Relaxed structures from a DFT study of interstitial Cr at the perfect screw dislocation in Si (Fd-3m)

They can include metastable forms and reference structures, such as a clean host or a free molecule. Learned potentials proposed many of the starting structures, and made any amorphous part.

The defect in the dipole's cell (CrSi576, charge +1, net moment 5 μB), relaxed in r2SCAN:
577
Lattice="20.3435 -18.8596 1.9249 19.8426 18.8596 -1.9245 0 0 15.3992" pbc="T T T"
Si 28.889 9.816 -0.955
Si 13.284 8.965 -0.691
Si 26.656 9.074 -0.733
Si 13.278 6.61 -0.625
Si 15.503 9.771 -0.552
Si 24.412 13.01 -0.573
Si 17.761 5.876 -0.459
Si 24.434 5.927 -0.528
Si 19.972 9.04 -0.491
Si 22.193 9.845 -0.533
Si 15.505 12.129 -0.521
Si 22.189 12.204 -0.483
Si 19.979 6.683 -0.447
Si 17.723 12.932 -0.444
Si 17.789 3.522 -0.318
Si 17.704 15.286 -0.314
Si 19.914 16.104 -0.292
Si 13.57 -0.453 0.05
Si 15.734 0.363 -0.027
Si 39.066 0.386 0.007
Si 19.854 18.455 -0.046
Si 5.598 0.441 0.08
Si 24.644 -3.504 0.398
Si 13.504 -2.812 0.36
Si 28.785 0.538 0.363
Si 5.487 2.786 0.358
Si 34.533 3.477 0.394
Si 26.866 -2.695 0.542
Si 32.318 2.651 0.531
Si 11.319 -3.702 0.644
Si 7.719 3.509 0.608
Si 11.307 -6.021 0.719
Si 7.711 5.884 0.703
Si 29.144 -6.667 0.837
Si 30.011 6.678 0.856
Si 30.02 9.036 0.924
Si 9.055 -6.684 1.044
Si 9.925 6.653 1.049
Si 9.925 9.017 0.969
Si 31.356 -5.89 1.175
Si 27.756 6.025 1.182
Si 12.159 9.764 1.187
Si 25.544 9.85 1.241
Si 31.35 -3.509 1.264
Si 27.699 3.712 1.316
Si 14.408 5.844 1.346
Si 25.545 12.215 1.301
Si 6.764 -2.664 1.379
Si 12.203 2.677 1.35
Si 16.631 6.644 1.44
Si 23.32 6.709 1.408
Si 16.625 9 1.389
Si 23.316 9.066 1.375
Si 18.846 9.805 1.433
Si 14.38 12.911 1.39
Si 4.545 -3.487 1.5
Si 33.586 -2.801 1.526
Si 25.533 2.788 1.549
Si 14.423 3.486 1.493
Si 21.101 5.903 1.485
Si 18.839 12.16 1.475
Si 21.057 12.967 1.465
Si 10.286 -0.55 1.603
Si 18.911 2.735 1.641
Si 21.122 3.548 1.62
Si 21.03 15.321 1.604
Si 33.498 -0.459 1.821
Si 23.33 -0.385 1.923
Si 2.2 0.416 1.906
Si 12.405 0.353 1.884
Si 18.986 0.385 1.905
Si 25.495 0.43 1.853
Si 35.716 0.361 1.913
Si 16.78 -0.432 1.955
Si 6.678 -0.339 2.027
Si 19.161 -16.123 2.18
Si 21.371 -15.306 2.201
Si 21.276 -3.542 2.21
Si 16.831 -2.785 2.187
Si 21.349 -12.951 2.332
Si 19.087 -6.701 2.338
Si 21.306 -5.895 2.349
Si 14.619 -3.589 2.291
Si 23.486 -2.726 2.257
Si 35.663 2.704 2.268
Si 4.363 3.574 2.284
Si 16.885 -12.218 2.373
Si 23.567 -12.148 2.408
Si 16.876 -9.861 2.424
Si 23.565 -9.79 2.44
Si 19.098 -9.057 2.381
Si 14.632 -5.944 2.42
Si 14.662 -13.022 2.467
Si 25.789 -6.629 2.514
Si 10.155 -2.774 2.512
Si 12.414 -9.089 2.624
Si 25.785 -8.984 2.577
Si 12.416 -6.74 2.631
Si 28.039 -3.496 2.584
Si 31.152 3.489 2.565
Si 28.026 -5.864 2.702
Si 8.813 2.868 2.655
Si 31.153 5.853 2.7
Si 8.711 0.562 2.931
Si 28.786 0.565 2.87
Si 28.89 9.833 2.904
Si 7.934 -5.866 3.036
Si 11.058 5.849 3.042
Si 32.507 -6.742 3.1
Si 28.907 2.872 3.111
Si 26.658 9.085 3.149
Si 7.947 -3.497 3.155
Si 30.248 -2.77 3.218
Si 11.061 3.483 3.183
Si 13.282 6.635 3.229
Si 26.651 6.73 3.167
Si 13.277 8.998 3.162
Si 24.431 5.936 3.334
Si 15.504 9.778 3.297
Si 22.19 9.838 3.315
Si 15.499 12.133 3.326
Si 24.409 12.998 3.265
Si 34.715 -3.593 3.443
Si 17.755 5.868 3.389
Si 19.974 6.677 3.399
Si 19.969 9.033 3.356
Si 22.187 12.196 3.364
Si 17.718 12.938 3.407
Si 36.927 -2.787 3.55
Si 3.396 -2.719 3.483
Si 15.562 2.698 3.475
Si 17.777 3.512 3.528
Si 24.436 3.583 3.471
Si 17.696 15.294 3.538
Si 22.231 2.767 3.57
Si 19.907 16.106 3.563
Si 26.752 -0.345 3.735
Si 3.244 -0.379 3.82
Si 36.886 -0.434 3.785
Si 15.605 0.356 3.831
Si 22.284 0.417 3.834
Si 39.09 0.384 3.835
Si 19.839 18.456 3.829
Si 13.38 -0.459 3.931
Si 20.096 -0.404 3.86
Si 5.409 0.436 3.898
Si 32.504 0.358 3.855
Si 22.497 -16.094 4.1
Si 18.036 -15.344 4.139
Si 17.949 -3.57 4.127
Si 20.16 -2.756 4.105
Si 30.39 -0.555 4.142
Si 24.632 -3.491 4.244
Si 13.49 -2.804 4.209
Si 5.473 2.794 4.21
Si 18.009 -12.988 4.277
Si 24.688 -12.932 4.335
Si 20.229 -12.18 4.267
Si 20.221 -9.823 4.308
Si 15.755 -6.726 4.333
Si 22.436 -6.66 4.299
Si 17.973 -5.925 4.257
Si 34.524 3.49 4.252
Si 13.541 -12.24 4.437
Si 15.758 -9.083 4.365
Si 22.443 -9.019 4.35
Si 24.658 -5.853 4.395
Si 26.851 -2.672 4.362
Si 32.304 2.681 4.39
Si 26.911 -12.151 4.506
Si 13.539 -9.887 4.502
Si 26.91 -9.796 4.518
Si 11.258 -3.525 4.459
Si 7.658 3.684 4.494
Si 11.266 -5.9 4.556
Si 7.669 6.003 4.569
Si 29.147 -6.688 4.69
Si 30.017 6.658 4.69
Si 29.139 -9.046 4.764
Si 9.929 9.023 4.82
Si 30.02 9.02 4.766
Si 9.05 -6.664 4.904
Si 9.922 6.665 4.895
Si 31.399 -6.024 5.013
Si 27.799 5.9 5.038
Si 31.414 -3.705 5.082
Si 27.795 3.529 5.138
Si 12.159 9.771 5.065
Si 25.527 9.878 5.093
Si 6.773 -2.696 5.199
Si 12.213 2.649 5.228
Si 14.407 5.833 5.193
Si 16.626 8.999 5.237
Si 23.31 9.07 5.228
Si 25.53 12.23 5.157
Si 14.384 12.906 5.248
Si 4.552 -3.504 5.338
Si 14.432 3.47 5.347
Si 21.092 5.908 5.335
Si 16.63 6.64 5.291
Si 23.308 6.714 5.262
Si 18.848 9.804 5.281
Si 18.843 12.161 5.321
Si 21.063 12.971 5.313
Si 33.599 -2.815 5.373
Si 25.57 2.787 5.389
Si 21.041 15.327 5.45
Si 8.692 0.531 5.452
Si 18.9 2.736 5.488
Si 21.108 3.554 5.47
Si 33.672 -0.457 5.683
Si 6.573 -0.372 5.732
Si 18.965 0.384 5.733
Si 25.667 0.443 5.669
Si 16.776 -0.435 5.76
Si 23.448 -0.376 5.765
Si 2.201 0.414 5.805
Si 35.836 0.36 5.765
Si 12.302 0.323 5.878
Si 19.17 -16.126 6.024
Si 21.381 -15.314 6.047
Si 16.824 -2.785 6.027
Si 14.614 -3.594 6.136
Si 21.284 -3.533 6.064
Si 23.499 -2.718 6.114
Si 35.684 2.7 6.103
Si 4.359 3.573 6.14
Si 21.355 -12.959 6.18
Si 16.886 -12.211 6.226
Si 19.1 -9.051 6.233
Si 19.091 -6.695 6.192
Si 21.311 -5.888 6.201
Si 14.664 -13.013 6.325
Si 23.574 -12.156 6.257
Si 16.878 -9.854 6.276
Si 23.565 -9.8 6.289
Si 14.631 -5.949 6.261
Si 12.408 -9.087 6.445
Si 25.791 -9.019 6.421
Si 12.408 -6.731 6.433
Si 25.784 -6.657 6.356
Si 28.005 -3.508 6.401
Si 8.822 2.754 6.361
Si 31.127 3.487 6.428
Si 28.009 -5.874 6.543
Si 10.164 -2.883 6.505
Si 30.371 -0.588 6.648
Si 31.138 5.855 6.552
Si 28.889 9.818 6.745
Si 10.268 -0.577 6.782
Si 7.917 -5.86 6.896
Si 30.253 -2.893 6.921
Si 11.041 5.845 6.886
Si 32.506 -6.735 6.997
Si 7.917 -3.495 7.034
Si 11.029 3.477 7.006
Si 26.646 6.733 6.963
Si 13.284 8.965 7.009
Si 26.654 9.08 6.971
Si 28.917 2.768 7.065
Si 13.278 6.609 7.075
Si 15.504 9.77 7.148
Si 24.411 13.01 7.129
Si 17.761 5.876 7.242
Si 24.433 5.931 7.174
Si 19.971 9.04 7.21
Si 22.192 9.846 7.169
Si 15.505 12.127 7.178
Si 22.188 12.204 7.218
Si 34.714 -3.602 7.293
Si 3.416 -2.721 7.325
Si 15.578 2.706 7.335
Si 24.44 3.577 7.303
Si 19.979 6.684 7.254
Si 17.723 12.931 7.255
Si 36.923 -2.788 7.409
Si 22.23 2.766 7.408
Si 17.788 3.522 7.384
Si 17.705 15.286 7.384
Si 19.915 16.103 7.408
Si 32.401 0.318 7.553
Si 22.281 0.414 7.641
Si 3.375 -0.378 7.68
Si 20.076 -0.404 7.689
Si 26.654 -0.376 7.706
Si 36.884 -0.438 7.675
Si 15.734 0.364 7.673
Si 39.07 0.385 7.706
Si 19.855 18.455 7.654
Si 13.57 -0.453 7.75
Si 5.598 0.441 7.78
Si 28.775 0.541 7.924
Si 22.491 -16.093 7.962
Si 18.048 -15.338 7.982
Si 17.94 -3.565 7.974
Si 20.152 -2.754 7.951
Si 18.016 -12.985 8.123
Si 20.234 -12.18 8.112
Si 22.435 -6.665 8.148
Si 17.965 -5.921 8.107
Si 24.637 -3.509 8.094
Si 13.504 -2.812 8.06
Si 5.487 2.785 8.058
Si 34.536 3.473 8.084
Si 24.689 -12.931 8.195
Si 20.223 -9.824 8.156
Si 15.753 -9.081 8.216
Si 22.444 -9.022 8.198
Si 15.746 -6.724 8.184
Si 24.657 -5.867 8.24
Si 26.857 -2.702 8.229
Si 32.322 2.644 8.19
Si 13.528 -12.227 8.287
Si 13.525 -9.864 8.349
Si 11.319 -3.701 8.344
Si 7.718 3.508 8.308
Si 26.905 -12.132 8.404
Si 26.906 -9.782 8.396
Si 11.307 -6.02 8.419
Si 7.71 5.883 8.403
Si 29.142 -6.678 8.534
Si 30.016 6.673 8.543
Si 29.143 -9.041 8.616
Si 30.022 9.032 8.621
Si 9.055 -6.683 8.745
Si 9.925 6.651 8.75
Si 9.925 9.015 8.67
Si 31.361 -5.92 8.877
Si 27.721 3.693 8.92
Si 27.763 6.013 8.873
Si 12.161 9.758 8.891
Si 25.544 9.85 8.944
Si 31.361 -3.549 8.951
Si 14.408 5.845 9.047
Si 25.545 12.215 9.004
Si 6.764 -2.664 9.079
Si 12.203 2.678 9.05
Si 16.63 6.645 9.141
Si 23.32 6.71 9.11
Si 16.625 9.001 9.09
Si 23.316 9.067 9.076
Si 18.845 9.806 9.134
Si 14.382 12.908 9.091
Si 4.545 -3.487 9.201
Si 33.59 -2.819 9.22
Si 25.549 2.792 9.235
Si 14.423 3.487 9.194
Si 21.101 5.904 9.186
Si 18.839 12.161 9.175
Si 21.056 12.968 9.166
Si 10.286 -0.55 9.303
Si 18.913 2.735 9.342
Si 21.125 3.548 9.322
Si 21.03 15.321 9.305
Si 33.503 -0.477 9.477
Si 25.498 0.434 9.544
Si 23.333 -0.384 9.621
Si 2.201 0.416 9.606
Si 12.405 0.354 9.584
Si 18.987 0.385 9.609
Si 35.717 0.355 9.602
Si 16.78 -0.432 9.657
Si 6.677 -0.339 9.728
Si 19.16 -16.124 9.879
Si 21.371 -15.307 9.902
Si 21.275 -3.542 9.909
Si 16.831 -2.785 9.887
Si 21.348 -12.952 10.032
Si 19.087 -6.701 10.038
Si 21.306 -5.895 10.049
Si 14.619 -3.589 9.991
Si 23.485 -2.725 9.955
Si 35.659 2.697 9.96
Si 4.363 3.574 9.984
Si 16.885 -12.219 10.071
Si 23.566 -12.15 10.108
Si 16.876 -9.861 10.123
Si 23.563 -9.793 10.14
Si 19.098 -9.057 10.081
Si 14.632 -5.944 10.12
Si 14.662 -13.024 10.16
Si 25.783 -6.636 10.212
Si 10.155 -2.773 10.212
Si 31.171 3.49 10.226
Si 12.415 -9.09 10.322
Si 25.782 -8.99 10.277
Si 12.417 -6.741 10.331
Si 28.013 -3.516 10.272
Si 28.021 -5.881 10.399
Si 28.797 0.537 10.441
Si 8.813 2.868 10.355
Si 31.158 5.855 10.39
Si 8.711 0.562 10.632
Si 28.892 9.831 10.6
Si 7.934 -5.866 10.736
Si 28.912 2.878 10.736
Si 11.058 5.849 10.743
Si 32.51 -6.751 10.806
Si 26.663 9.074 10.849
Si 7.947 -3.497 10.855
Si 30.231 -2.852 10.898
Si 11.06 3.483 10.883
Si 13.282 6.634 10.931
Si 26.658 6.714 10.86
Si 13.277 8.997 10.866
Si 24.435 5.933 11.033
Si 15.504 9.779 10.999
Si 22.19 9.839 11.015
Si 15.499 12.135 11.029
Si 24.408 12.999 10.966
Si 34.718 -3.596 11.142
Si 17.755 5.868 11.089
Si 19.974 6.677 11.099
Si 19.969 9.033 11.056
Si 22.187 12.196 11.064
Si 17.717 12.939 11.107
Si 36.929 -2.788 11.249
Si 3.396 -2.718 11.183
Si 15.562 2.697 11.175
Si 17.778 3.512 11.228
Si 24.452 3.579 11.164
Si 17.696 15.295 11.239
Si 22.243 2.766 11.269
Si 19.907 16.107 11.263
Si 26.776 -0.345 11.411
Si 3.244 -0.378 11.521
Si 36.881 -0.436 11.482
Si 32.529 0.328 11.528
Si 15.605 0.355 11.531
Si 22.293 0.416 11.536
Si 39.087 0.384 11.534
Si 19.836 18.457 11.529
Si 13.38 -0.46 11.632
Si 20.102 -0.404 11.562
Si 5.408 0.436 11.599
Si 30.42 -0.627 11.698
Si 22.496 -16.094 11.8
Si 18.034 -15.346 11.839
Si 17.951 -3.57 11.827
Si 20.162 -2.755 11.806
Si 24.631 -3.488 11.941
Si 13.49 -2.804 11.909
Si 5.474 2.795 11.91
Si 18.007 -12.989 11.976
Si 24.688 -12.932 12.035
Si 20.228 -12.181 11.967
Si 20.22 -9.823 12.008
Si 15.755 -6.727 12.032
Si 22.437 -6.659 11.999
Si 17.973 -5.925 11.957
Si 34.531 3.48 11.957
Si 13.546 -12.241 12.132
Si 15.759 -9.084 12.064
Si 22.443 -9.018 12.05
Si 24.66 -5.851 12.094
Si 26.853 -2.67 12.058
Si 32.304 2.659 12.06
Si 26.91 -12.151 12.206
Si 13.54 -9.887 12.201
Si 26.91 -9.796 12.219
Si 11.258 -3.526 12.158
Si 7.658 3.685 12.195
Si 11.266 -5.901 12.255
Si 7.67 6.004 12.269
Si 29.145 -6.688 12.393
Si 30.023 6.659 12.379
Si 29.139 -9.047 12.466
Si 9.929 9.025 12.522
Si 30.02 9.022 12.464
Si 9.05 -6.666 12.602
Si 9.922 6.666 12.595
Si 31.398 -6.027 12.718
Si 27.815 5.889 12.734
Si 31.419 -3.706 12.789
Cr 29.824 1.589 12.833
Si 27.801 3.51 12.849
Si 12.158 9.776 12.768
Si 25.529 9.873 12.79
Si 6.773 -2.696 12.899
Si 12.213 2.648 12.928
Si 14.408 5.832 12.894
Si 16.626 8.999 12.938
Si 23.311 9.068 12.926
Si 25.531 12.227 12.855
Si 4.552 -3.503 13.038
Si 14.432 3.469 13.047
Si 21.093 5.907 13.034
Si 16.63 6.64 12.991
Si 23.31 6.711 12.96
Si 18.848 9.805 12.981
Si 18.843 12.162 13.021
Si 14.383 12.911 12.951
Si 21.063 12.971 13.013
Si 33.604 -2.816 13.072
Si 25.573 2.777 13.092
Si 21.041 15.328 13.15
Si 8.692 0.532 13.152
Si 18.904 2.735 13.186
Si 21.114 3.552 13.167
Si 33.666 -0.459 13.393
Si 6.573 -0.372 13.432
Si 18.967 0.384 13.432
Si 25.699 0.436 13.367
Si 16.778 -0.436 13.459
Si 23.468 -0.377 13.463
Si 2.199 0.415 13.505
Si 35.832 0.357 13.465
Si 12.301 0.323 13.577
Si 19.168 -16.126 13.724
Si 21.38 -15.314 13.747
Si 16.824 -2.786 13.727
Si 14.614 -3.595 13.835
Si 21.287 -3.532 13.764
Si 23.504 -2.718 13.816
Si 35.681 2.696 13.814
Si 4.359 3.574 13.84
Si 21.355 -12.958 13.88
Si 16.882 -12.217 13.926
Si 19.098 -9.053 13.933
Si 19.091 -6.696 13.892
Si 21.312 -5.888 13.901
Si 14.656 -13.019 14.025
Si 23.574 -12.154 13.957
Si 16.876 -9.858 13.976
Si 23.566 -9.797 13.989
Si 14.631 -5.949 13.961
Si 12.409 -9.089 14.144
Si 25.794 -9.013 14.121
Si 12.408 -6.731 14.132
Si 25.787 -6.65 14.057
Si 28.004 -3.493 14.101
Si 8.822 2.754 14.061
Si 28.013 -5.863 14.244
Si 10.164 -2.883 14.204
Si 31.121 3.509 14.176
Si 31.128 5.875 14.255
Si 30.38 -0.532 14.417
Si 10.267 -0.578 14.481
Si 7.917 -5.862 14.594
Si 30.251 -2.859 14.605
Si 11.042 5.845 14.585
Si 32.503 -6.728 14.705
Si 7.916 -3.497 14.733
Si 11.029 3.477 14.705
Si 26.649 6.723 14.659
Si 28.885 2.792 14.882
Si 34.712 -3.595 15.001
Si 3.415 -2.72 15.024
Si 15.579 2.705 15.034
Si 24.442 3.573 15.006
Si 36.922 -2.786 15.111
Si 22.231 2.764 15.106
Si 32.423 0.334 15.28
Si 22.288 0.412 15.337
Si 3.374 -0.377 15.379
Si 20.081 -0.405 15.386
Si 26.672 -0.368 15.421
Si 36.877 -0.437 15.381
Si 22.491 -16.092 15.661
Si 18.046 -15.339 15.683
Si 17.941 -3.566 15.673
Si 20.153 -2.755 15.651
Si 18.014 -12.986 15.824
Si 20.233 -12.18 15.812
Si 22.437 -6.663 15.849
Si 17.965 -5.922 15.806
Si 24.69 -12.93 15.894
Si 20.223 -9.824 15.856
Si 15.752 -9.083 15.916
Si 22.444 -9.02 15.898
Si 15.745 -6.725 15.883
Si 24.66 -5.863 15.942
Si 13.527 -12.23 15.991
Si 13.523 -9.864 16.05
Si 26.905 -12.128 16.104
Si 26.908 -9.777 16.096
Si 29.144 -9.033 16.316
